Relaxed structures from a DFT study of a 5-layer stack of WSe2 in AbA BcB AbA BaB AcA stacking; sites lettered from the bottom, anions in capitals

They can include metastable forms, forms that only their symmetry keeps from distorting, and reference structures, such as a clean host or a free molecule. Many lattices were held, and may come from another functional.

A free-standing sheet (10 Se and 5 W atoms), relaxed in r2SCAN+rVV10:
15
Lattice="2.8606 -1.6516 0 2.8606 1.6516 0 0 0 44" pbc="T T F"
Se 0 0 7.117
W 1.907 0 8.784
Se 0 0 10.452
Se 1.907 0 13.73
W 3.814 0 15.398
Se 1.907 0 17.065
Se 0 0 20.337
W 1.907 0 22.005
Se 0 0 23.673
Se 1.907 0 26.931
W 0 0 28.599
Se 1.907 0 30.267
Se 0 0 33.547
W 3.814 0 35.214
Se 0 0 36.881

A free-standing sheet (10 Se and 5 W atoms), relaxed in rev-vdW-DF2:
15
Lattice="2.857 -1.6495 0 2.857 1.6495 0 0 0 44" pbc="T T F"
Se 0 0 7.193
W 1.905 0 8.879
Se 0 0 10.568
Se 1.905 0 13.752
W 3.809 0 15.44
Se 1.905 0 17.128
Se 0 0 20.314
W 1.905 0 22.002
Se 0 0 23.691
Se 1.905 0 26.869
W 0 0 28.558
Se 1.905 0 30.246
Se 0 0 33.433
W 3.809 0 35.12
Se 0 0 36.807

A free-standing sheet (10 Se and 5 W atoms), relaxed in optB86b-vdW:
15
Lattice="2.855 -1.6483 0 2.855 1.6483 0 0 0 44" pbc="T T F"
Se 0 0 7.166
W 1.903 0 8.853
Se 0 0 10.542
Se 1.903 0 13.739
W 3.807 0 15.428
Se 1.903 0 17.116
Se 0 0 20.314
W 1.903 0 22.003
Se 0 0 23.692
Se 1.903 0 26.881
W 0 0 28.57
Se 1.903 0 30.259
Se 0 0 33.458
W 3.807 0 35.146
Se 0 0 36.833

A free-standing sheet (10 Se and 5 W atoms), relaxed in LDA:
15
Lattice="2.8167 -1.6262 0 2.8167 1.6262 0 0 0 44" pbc="T T F"
Se 0 0 7.476
W 1.878 0 9.146
Se 0 0 10.819
Se 1.878 0 13.899
W 3.756 0 15.571
Se 1.878 0 17.244
Se 0 0 20.332
W 1.878 0 22.005
Se 0 0 23.679
Se 1.878 0 26.751
W 0 0 28.425
Se 1.878 0 30.098
Se 0 0 33.18
W 3.756 0 34.852
Se 0 0 36.523
